Relaxed structures from a DFT study of Sn on Si's site at the antiphase boundary on (110) in SiC (F-43m)

They can include metastable forms and reference structures, such as a clean host or a free molecule. Learned potentials proposed many of the starting structures, and made any amorphous part.

A guest at one site (C176Si175Sn), relaxed in r2SCAN:
352
Lattice="6.1609 -8.7129 0 6.1609 8.7129 0 0 0 34.0665" pbc="T T T"
Si 7.701 -6.341 0.616
Si 4.621 -1.974 0.646
Si 10.782 -1.975 0.646
C 3.091 -0.901 0.642
C 6.15 7.812 0.642
Si 4.62 -6.33 0.665
C 6.162 -5.241 0.674
Si 1.54 -1.977 0.653
Si 7.701 -1.974 0.665
C 6.161 -0.884 0.67
C 9.241 -0.884 0.67
Si 4.621 2.383 0.665
Si 7.701 2.384 0.667
C 3.08 3.472 0.674
C 6.161 3.474 0.673
C 9.241 3.474 0.673
C 1.54 1.176 2.033
Si 6.146 -8.537 2.182
Si 3.075 -4.141 2.216
Si 6.132 -4.117 2.206
Si 9.27 -4.117 2.206
C 7.701 -3.061 2.204
C 4.604 -3.036 2.188
Si 3.096 0.176 2.182
Si 6.162 0.207 2.218
Si 9.241 0.207 2.218
C 4.619 1.297 2.203
C 7.701 1.296 2.203
C 10.783 1.297 2.203
Si 6.167 4.571 2.216
C 4.638 5.677 2.188
C 7.701 5.662 2.199
Si 4.579 -6.317 3.74
Sn 7.701 -6.335 3.735
Si 1.54 -1.966 3.738
Si 4.614 -1.962 3.737
Si 7.701 -1.97 3.739
Si 10.788 -1.962 3.737
Si 4.663 2.396 3.74
Si 7.701 2.388 3.738
C 6.002 -5.125 3.779
C 3.077 -0.874 3.772
C 6.161 -0.883 3.774
C 9.242 -0.883 3.774
C 6.185 3.48 3.774
C 9.217 3.48 3.774
C 3.24 3.588 3.779
C 6.165 7.839 3.772
Si 3.074 -4.136 5.331
Si 6.13 -4.109 5.345
Si 9.273 -4.109 5.345
C 7.701 -3.061 5.255
C 4.6 -3.033 5.268
Si 6.161 0.212 5.33
Si 9.241 0.212 5.33
C 4.619 1.296 5.255
C 7.701 1.295 5.254
C 10.784 1.295 5.255
Si 6.167 4.577 5.331
C 4.641 5.68 5.268
C 7.701 5.661 5.257
Si 6.145 -8.534 5.366
Si 3.097 0.178 5.366
C 1.54 1.18 5.437
Si 4.62 -6.336 6.783
Si 7.701 -6.334 6.845
Si 1.54 -1.986 6.794
Si 4.625 -1.984 6.802
Si 7.701 -1.98 6.784
Si 10.777 -1.984 6.802
Si 4.621 2.376 6.783
Si 7.701 2.376 6.78
C 6.157 -5.238 6.914
C 3.093 -0.909 6.944
C 6.162 -0.886 6.914
C 9.241 -0.886 6.914
C 3.084 3.475 6.914
C 6.162 3.471 6.912
C 9.241 3.471 6.911
C 6.148 7.804 6.944
C 6.165 -4.56 8.41
C 3.08 -0.198 8.414
C 6.161 -0.198 8.402
C 9.241 -0.198 8.402
C 3.077 4.153 8.41
C 6.159 4.155 8.401
C 9.243 4.155 8.401
C 6.161 8.515 8.414
Si 4.627 -3.469 8.538
Si 7.701 -3.463 8.535
Si 4.62 0.895 8.534
Si 7.701 0.895 8.53
Si 10.782 0.895 8.534
Si 4.615 5.244 8.539
Si 7.701 5.246 8.534
Si 1.54 0.898 8.566
Si 6.163 -5.659 9.991
Si 3.08 -1.299 9.99
Si 6.161 -1.299 9.983
Si 9.242 -1.299 9.983
Si 3.079 3.054 9.991
Si 6.16 3.056 9.982
Si 9.242 3.056 9.982
Si 6.161 7.414 9.99
C 4.621 -2.381 10.059
C 7.701 -2.381 10.058
C 1.54 1.973 10.087
C 4.621 1.975 10.059
C 7.701 1.975 10.056
C 10.782 1.975 10.059
C 4.621 6.332 10.059
C 7.701 6.331 10.058
C 6.161 -4.559 11.538
C 3.081 -0.205 11.541
C 6.161 -0.203 11.534
C 9.241 -0.203 11.534
C 3.081 4.154 11.538
C 6.161 4.153 11.534
C 9.242 4.153 11.534
C 6.161 8.508 11.541
Si 4.621 -3.473 11.572
Si 7.701 -3.472 11.571
Si 1.54 0.881 11.587
Si 4.621 0.883 11.572
Si 7.701 0.883 11.569
Si 10.782 0.883 11.572
Si 4.621 5.24 11.572
Si 7.701 5.239 11.571
Si 6.161 -5.653 13.089
C 4.621 -2.385 13.105
C 7.701 -2.384 13.103
Si 3.081 -1.298 13.09
Si 6.161 -1.297 13.086
Si 9.241 -1.297 13.086
C 1.54 1.973 13.113
C 4.621 1.972 13.103
C 7.701 1.972 13.102
C 10.782 1.972 13.103
Si 3.08 3.06 13.089
Si 6.161 3.06 13.086
Si 9.242 3.06 13.086
C 4.62 6.328 13.105
C 7.701 6.328 13.104
Si 6.161 7.415 13.09
C 6.161 -4.561 14.631
Si 4.621 -3.473 14.637
Si 7.701 -3.472 14.637
C 3.08 -0.206 14.632
C 6.161 -0.205 14.629
C 9.241 -0.205 14.629
Si 1.54 0.884 14.642
Si 4.621 0.884 14.637
Si 7.701 0.884 14.635
Si 10.782 0.884 14.637
C 3.08 4.152 14.631
C 6.161 4.151 14.629
C 9.242 4.151 14.629
Si 4.621 5.24 14.637
Si 7.701 5.24 14.637
C 6.161 8.507 14.632
Si 6.161 -5.652 16.173
C 4.621 -2.384 16.173
C 7.701 -2.384 16.172
Si 3.081 -1.296 16.174
Si 6.161 -1.296 16.172
Si 9.242 -1.296 16.172
C 1.54 1.972 16.176
C 4.621 1.972 16.172
C 7.701 1.972 16.172
C 10.782 1.972 16.172
Si 3.08 3.061 16.173
Si 6.161 3.06 16.172
Si 9.241 3.06 16.172
C 4.621 6.329 16.173
C 7.701 6.328 16.173
Si 6.161 7.417 16.173
C 6.161 -4.562 17.716
Si 4.621 -3.473 17.708
Si 7.701 -3.473 17.708
C 3.08 -0.206 17.716
C 6.161 -0.205 17.715
C 9.241 -0.205 17.715
Si 1.54 0.883 17.71
Si 4.621 0.884 17.708
Si 7.701 0.884 17.707
Si 10.782 0.884 17.708
C 3.08 4.151 17.715
C 6.161 4.151 17.715
C 9.241 4.151 17.715
Si 4.621 5.24 17.708
Si 7.701 5.24 17.708
C 6.161 8.507 17.716
C 4.621 -2.385 19.241
C 7.701 -2.384 19.241
C 1.54 1.972 19.242
C 4.621 1.972 19.241
C 7.701 1.972 19.24
C 10.782 1.972 19.241
C 4.621 6.328 19.241
C 7.701 6.328 19.241
Si 6.161 -5.654 19.258
Si 3.08 -1.297 19.258
Si 6.161 -1.297 19.257
Si 9.241 -1.297 19.257
Si 3.08 3.059 19.258
Si 6.161 3.059 19.257
Si 9.241 3.059 19.257
Si 6.161 7.415 19.258
C 6.161 -4.561 20.808
Si 4.621 -3.474 20.772
Si 7.701 -3.474 20.772
C 3.08 -0.204 20.808
C 6.161 -0.204 20.808
C 9.241 -0.204 20.808
Si 1.54 0.882 20.772
Si 4.621 0.882 20.772
Si 7.701 0.882 20.772
Si 10.782 0.882 20.772
C 3.08 4.152 20.808
C 6.161 4.152 20.808
C 9.241 4.152 20.808
Si 4.621 5.239 20.772
Si 7.701 5.238 20.772
C 6.161 8.508 20.808
C 4.621 -2.383 22.284
C 7.701 -2.382 22.284
C 1.54 1.974 22.284
C 4.621 1.974 22.284
C 7.701 1.974 22.285
C 10.782 1.974 22.284
C 4.621 6.33 22.284
C 7.701 6.33 22.284
Si 6.161 -5.658 22.358
Si 3.08 -1.301 22.358
Si 6.161 -1.301 22.359
Si 9.241 -1.301 22.359
Si 3.08 3.055 22.358
Si 6.161 3.055 22.359
Si 9.241 3.055 22.359
Si 6.161 7.411 22.358
Si 4.621 -3.465 23.807
Si 7.701 -3.465 23.807
Si 1.54 0.891 23.806
Si 4.621 0.891 23.807
Si 7.701 0.892 23.808
Si 10.782 0.891 23.807
Si 4.621 5.248 23.807
Si 7.701 5.248 23.807
C 6.161 -4.558 23.937
C 3.08 -0.202 23.937
C 6.161 -0.202 23.938
C 9.241 -0.202 23.938
C 3.08 4.155 23.937
C 6.161 4.154 23.937
C 9.241 4.154 23.937
C 6.161 8.511 23.937
C 6.161 -5.246 25.421
C 3.081 -0.89 25.421
C 6.161 -0.89 25.423
C 9.241 -0.89 25.423
C 3.08 3.467 25.421
C 6.161 3.466 25.422
C 9.242 3.466 25.422
C 6.161 7.822 25.421
Si 7.701 -6.339 25.549
Si 4.621 -6.34 25.552
Si 1.54 -1.984 25.552
Si 4.621 -1.984 25.552
Si 7.701 -1.983 25.553
Si 10.782 -1.984 25.552
Si 4.621 2.373 25.552
Si 7.701 2.373 25.553
Si 6.161 -8.504 26.999
Si 3.081 -4.147 27.001
Si 6.161 -4.147 27
Si 9.241 -4.147 27
Si 3.081 0.209 26.999
Si 6.161 0.21 27.002
Si 9.242 0.21 27.002
Si 6.161 4.565 27.001
C 4.621 -3.066 27.075
C 7.701 -3.065 27.076
C 1.54 1.29 27.07
C 4.621 1.291 27.075
C 7.701 1.291 27.076
C 10.782 1.291 27.075
C 4.621 5.647 27.075
C 7.701 5.646 27.075
C 3.081 -0.889 28.548
C 6.161 7.824 28.548
Si 4.621 -6.331 28.588
Si 7.701 -6.331 28.58
C 6.161 -5.244 28.55
Si 1.54 -1.975 28.586
Si 4.621 -1.974 28.586
Si 7.701 -1.974 28.589
Si 10.782 -1.974 28.586
C 6.161 -0.887 28.553
C 9.242 -0.887 28.553
Si 4.621 2.382 28.588
Si 7.701 2.382 28.589
C 3.08 3.469 28.55
C 6.161 3.469 28.552
C 9.242 3.469 28.552
Si 6.161 -8.509 30.098
Si 3.081 -4.151 30.103
Si 6.161 -4.15 30.102
Si 9.242 -4.15 30.102
C 4.621 -3.064 30.118
C 7.701 -3.062 30.121
Si 3.081 0.204 30.098
Si 6.161 0.206 30.105
Si 9.242 0.206 30.105
C 1.54 1.291 30.105
C 4.62 1.293 30.12
C 7.701 1.293 30.122
C 10.782 1.293 30.12
Si 6.161 4.561 30.103
C 4.62 5.649 30.118
C 7.701 5.648 30.118
Si 7.701 -6.332 31.632
C 6.162 -5.243 31.643
C 3.082 -0.888 31.639
C 6.161 -0.885 31.649
C 9.241 -0.885 31.649
C 3.079 3.47 31.643
C 6.161 3.47 31.647
C 9.242 3.47 31.647
C 6.16 7.824 31.639
Si 4.621 -6.331 31.653
Si 1.54 -1.977 31.651
Si 4.622 -1.977 31.651
Si 7.701 -1.975 31.656
Si 10.78 -1.977 31.651
Si 4.62 2.382 31.653
Si 7.701 2.382 31.655
Si 6.161 -8.508 33.178
Si 3.082 -4.154 33.191
Si 6.163 -4.155 33.189
Si 9.239 -4.155 33.189
C 4.625 -3.07 33.185
C 7.701 -3.063 33.193
Si 3.081 0.205 33.178
Si 6.162 0.207 33.193
Si 9.241 0.207 33.193
C 1.54 1.294 33.152
C 4.621 1.295 33.192
C 7.701 1.296 33.194
C 10.782 1.295 33.192
Si 6.16 4.559 33.19
C 4.616 5.643 33.185
C 7.701 5.646 33.187

A guest at one site (C176Si175Sn), relaxed in r2SCAN:
352
Lattice="6.1609 -8.7129 0 6.1609 8.7129 0 0 0 34.0665" pbc="T T T"
C 6.161 7.721 0.51
Si 1.554 -2.001 0.635
Si 10.767 -2.001 0.635
Si 4.591 -6.295 0.652
Si 7.73 -6.295 0.652
C 6.161 -5.238 0.675
Si 4.621 -1.973 0.667
Si 7.701 -1.973 0.667
C 3.079 -0.881 0.675
C 6.161 -0.882 0.676
C 9.242 -0.881 0.676
Si 4.626 2.392 0.666
Si 7.695 2.392 0.666
C 3.099 3.501 0.66
C 6.161 3.484 0.672
C 9.223 3.501 0.66
Sn 6.161 -8.51 2.232
Si 3.075 -4.138 2.222
Si 6.161 -4.147 2.222
Si 9.247 -4.138 2.222
C 4.62 -3.058 2.206
C 7.701 -3.058 2.206
Si 3.122 0.221 2.222
Si 6.161 0.212 2.222
Si 9.199 0.221 2.222
C 4.645 1.305 2.206
C 7.676 1.305 2.206
C 1.701 1.414 2.204
C 10.621 1.414 2.205
Si 6.161 4.571 2.223
C 4.625 5.664 2.208
C 7.697 5.664 2.208
Si 4.621 -1.972 3.743
Si 7.701 -1.972 3.743
Si 4.626 2.393 3.744
Si 7.695 2.393 3.744
Si 4.591 -6.294 3.757
Si 7.731 -6.294 3.757
C 6.161 -5.24 3.776
Si 1.555 -2.003 3.78
Si 10.766 -2.003 3.78
C 3.079 -0.883 3.778
C 6.161 -0.884 3.777
C 9.243 -0.883 3.778
C 3.098 3.498 3.793
C 6.161 3.482 3.781
C 9.224 3.498 3.793
C 6.161 7.713 3.956
Si 6.161 -4.143 5.333
C 4.621 -3.062 5.26
C 7.701 -3.062 5.26
Si 3.081 0.213 5.332
Si 6.161 0.213 5.331
Si 9.241 0.213 5.332
C 1.539 1.295 5.255
C 4.621 1.296 5.256
C 7.701 1.296 5.256
C 10.783 1.295 5.255
Si 6.161 4.563 5.345
C 4.609 5.631 5.291
C 7.712 5.631 5.291
Si 6.161 -8.508 5.385
Si 3.082 -4.148 5.352
Si 9.24 -4.148 5.353
Si 4.625 -6.344 6.789
Si 7.697 -6.344 6.789
Si 1.541 -1.98 6.799
Si 4.621 -1.981 6.785
Si 7.7 -1.981 6.785
Si 10.781 -1.98 6.799
Si 4.619 2.371 6.786
Si 7.703 2.37 6.786
C 6.161 -5.245 6.914
C 3.081 -0.886 6.915
C 6.161 -0.887 6.914
C 9.241 -0.886 6.915
C 3.075 3.459 6.924
C 6.161 3.462 6.92
C 9.247 3.459 6.924
C 6.161 7.832 6.955
C 6.161 -4.558 8.401
C 3.079 -0.201 8.403
C 6.161 -0.202 8.402
C 9.242 -0.201 8.403
C 3.079 4.153 8.406
C 6.161 4.154 8.404
C 9.242 4.153 8.406
C 6.161 8.508 8.431
Si 4.621 -3.465 8.532
Si 7.701 -3.465 8.532
Si 1.537 0.89 8.54
Si 4.62 0.891 8.533
Si 7.702 0.891 8.533
Si 10.785 0.89 8.54
Si 4.62 5.247 8.538
Si 7.702 5.247 8.538
Si 6.161 -5.657 9.983
Si 3.08 -1.302 9.983
Si 6.161 -1.302 9.981
Si 9.242 -1.302 9.983
Si 3.081 3.055 9.985
Si 6.161 3.055 9.983
Si 9.241 3.055 9.985
Si 6.161 7.409 9.996
C 4.621 -2.383 10.056
C 7.701 -2.383 10.056
C 1.541 1.975 10.06
C 4.621 1.973 10.056
C 7.701 1.973 10.056
C 10.781 1.975 10.06
C 4.62 6.328 10.062
C 7.702 6.328 10.062
C 6.161 -4.561 11.534
C 3.08 -0.205 11.534
C 6.161 -0.205 11.533
C 9.242 -0.205 11.534
C 3.08 4.151 11.536
C 6.161 4.15 11.535
C 9.242 4.151 11.536
C 6.161 8.508 11.542
Si 4.621 -3.475 11.569
Si 7.701 -3.475 11.569
Si 1.54 0.882 11.572
Si 4.621 0.881 11.569
Si 7.701 0.881 11.569
Si 10.782 0.882 11.572
Si 4.62 5.237 11.573
Si 7.702 5.237 11.573
Si 6.161 -5.654 13.085
C 4.621 -2.385 13.101
C 7.701 -2.385 13.101
Si 3.08 -1.298 13.085
Si 6.161 -1.298 13.084
Si 9.242 -1.298 13.085
C 1.54 1.971 13.103
C 4.621 1.97 13.101
C 7.701 1.97 13.101
C 10.782 1.971 13.103
Si 3.08 3.058 13.086
Si 6.161 3.058 13.086
Si 9.242 3.058 13.086
C 4.621 6.327 13.104
C 7.701 6.327 13.104
Si 6.161 7.415 13.09
C 6.161 -4.563 14.628
Si 4.621 -3.474 14.634
Si 7.701 -3.474 14.634
C 3.08 -0.207 14.628
C 6.161 -0.207 14.627
C 9.242 -0.207 14.628
Si 1.54 0.883 14.636
Si 4.621 0.882 14.635
Si 7.701 0.882 14.635
Si 10.782 0.883 14.636
C 3.08 4.15 14.628
C 6.161 4.149 14.628
C 9.241 4.15 14.628
Si 4.621 5.239 14.636
Si 7.701 5.239 14.636
C 6.161 8.506 14.631
Si 6.161 -5.653 16.171
C 4.621 -2.385 16.17
C 7.701 -2.385 16.17
Si 3.08 -1.297 16.171
Si 6.161 -1.297 16.17
Si 9.242 -1.297 16.171
C 1.54 1.971 16.171
C 4.621 1.971 16.17
C 7.701 1.971 16.17
C 10.782 1.971 16.171
Si 3.08 3.059 16.171
Si 6.161 3.059 16.171
Si 9.241 3.059 16.171
C 4.621 6.327 16.171
C 7.701 6.327 16.171
Si 6.161 7.416 16.172
C 6.161 -4.563 17.713
Si 4.621 -3.474 17.706
Si 7.701 -3.474 17.706
C 3.08 -0.207 17.713
C 6.161 -0.207 17.713
C 9.241 -0.207 17.713
Si 1.54 0.883 17.707
Si 4.621 0.883 17.706
Si 7.701 0.883 17.706
Si 10.782 0.883 17.707
C 3.08 4.15 17.713
C 6.161 4.15 17.713
C 9.241 4.15 17.713
Si 4.621 5.239 17.707
Si 7.701 5.239 17.707
C 6.161 8.506 17.714
C 4.621 -2.385 19.239
C 7.701 -2.385 19.239
C 1.54 1.971 19.239
C 4.621 1.971 19.239
C 7.701 1.971 19.239
C 10.782 1.971 19.239
C 4.621 6.327 19.239
C 7.701 6.327 19.239
Si 6.161 -5.654 19.256
Si 3.08 -1.298 19.256
Si 6.161 -1.298 19.256
Si 9.241 -1.298 19.256
Si 3.08 3.058 19.256
Si 6.161 3.058 19.256
Si 9.241 3.058 19.256
Si 6.161 7.415 19.256
C 6.161 -4.561 20.807
Si 4.621 -3.475 20.771
Si 7.701 -3.475 20.771
C 3.08 -0.205 20.807
C 6.161 -0.205 20.807
C 9.241 -0.205 20.807
Si 1.54 0.882 20.771
Si 4.621 0.882 20.771
Si 7.701 0.882 20.771
Si 10.782 0.882 20.771
C 3.08 4.152 20.806
C 6.161 4.151 20.807
C 9.241 4.152 20.806
Si 4.621 5.238 20.77
Si 7.701 5.238 20.77
C 6.161 8.508 20.806
C 4.621 -2.383 22.283
C 7.701 -2.383 22.283
C 1.54 1.974 22.282
C 4.621 1.974 22.283
C 7.701 1.974 22.283
C 10.782 1.974 22.282
C 4.621 6.33 22.282
C 7.701 6.33 22.282
Si 6.161 -5.658 22.357
Si 3.08 -1.301 22.357
Si 6.161 -1.301 22.357
Si 9.242 -1.301 22.357
Si 3.08 3.055 22.357
Si 6.161 3.055 22.357
Si 9.241 3.055 22.357
Si 6.161 7.411 22.356
Si 4.621 -3.464 23.806
Si 7.701 -3.464 23.806
Si 1.54 0.892 23.805
Si 4.621 0.892 23.806
Si 7.701 0.892 23.806
Si 10.782 0.892 23.805
Si 4.621 5.248 23.805
Si 7.701 5.248 23.805
C 6.161 -4.558 23.936
C 3.08 -0.202 23.936
C 6.161 -0.202 23.937
C 9.242 -0.202 23.936
C 3.08 4.155 23.935
C 6.161 4.155 23.936
C 9.241 4.155 23.935
C 6.161 8.511 23.933
C 6.161 -5.245 25.421
C 3.08 -0.889 25.421
C 6.161 -0.889 25.422
C 9.241 -0.889 25.421
C 3.08 3.467 25.42
C 6.161 3.466 25.421
C 9.242 3.467 25.42
C 6.161 7.824 25.416
Si 1.54 -1.983 25.549
Si 10.782 -1.983 25.549
Si 4.621 -6.339 25.55
Si 7.701 -6.339 25.55
Si 4.621 -1.983 25.552
Si 7.701 -1.983 25.552
Si 4.62 2.373 25.551
Si 7.701 2.373 25.551
Si 6.161 -8.502 26.993
Si 3.081 -4.146 26.999
Si 6.161 -4.145 27.001
Si 9.241 -4.146 26.999
Si 3.08 0.211 27
Si 6.161 0.21 27.001
Si 9.242 0.211 27
Si 6.161 4.566 26.999
C 4.621 -3.064 27.075
C 7.701 -3.064 27.076
C 1.54 1.292 27.073
C 4.621 1.292 27.075
C 7.701 1.292 27.075
C 10.782 1.292 27.073
C 4.62 5.647 27.071
C 7.701 5.647 27.071
C 3.08 3.47 28.549
C 9.242 3.47 28.549
C 6.161 7.825 28.537
Si 4.621 -6.328 28.585
Si 7.701 -6.328 28.585
C 6.161 -5.241 28.552
Si 1.54 -1.974 28.582
Si 4.621 -1.972 28.588
Si 7.701 -1.972 28.588
Si 10.781 -1.974 28.582
C 3.08 -0.886 28.551
C 6.161 -0.886 28.553
C 9.242 -0.886 28.551
Si 4.62 2.383 28.587
Si 7.701 2.383 28.587
C 6.161 3.47 28.55
Si 6.161 -8.506 30.082
Si 3.082 -4.151 30.1
Si 9.24 -4.151 30.1
Si 6.161 -4.148 30.105
C 4.621 -3.06 30.122
C 7.701 -3.06 30.122
Si 3.08 0.208 30.103
Si 6.161 0.208 30.105
Si 9.242 0.208 30.103
C 1.539 1.295 30.116
C 4.62 1.294 30.12
C 7.701 1.294 30.12
C 10.783 1.295 30.116
Si 6.161 4.562 30.101
C 4.62 5.649 30.113
C 7.702 5.649 30.113
C 6.161 -5.24 31.648
Si 1.54 -1.972 31.642
Si 10.781 -1.972 31.642
C 3.08 -0.882 31.648
C 9.241 -0.882 31.648
C 3.076 3.467 31.641
C 6.161 3.469 31.644
C 9.245 3.467 31.641
C 6.161 7.83 31.609
Si 4.623 -6.332 31.651
Si 7.699 -6.332 31.651
Si 4.621 -1.971 31.656
Si 7.701 -1.971 31.656
C 6.161 -0.881 31.65
Si 4.62 2.382 31.654
Si 7.702 2.382 31.654
Si 6.161 -8.514 33.146
Si 3.079 -4.148 33.176
Si 6.161 -4.148 33.193
Si 9.242 -4.148 33.176
C 4.621 -3.059 33.193
C 7.701 -3.059 33.193
Si 3.081 0.208 33.195
Si 6.161 0.208 33.197
Si 9.241 0.208 33.195
C 1.54 1.297 33.195
C 4.621 1.299 33.196
C 7.701 1.299 33.196
C 10.782 1.297 33.195
Si 6.161 4.562 33.184
C 4.611 5.638 33.167
C 7.71 5.638 33.167
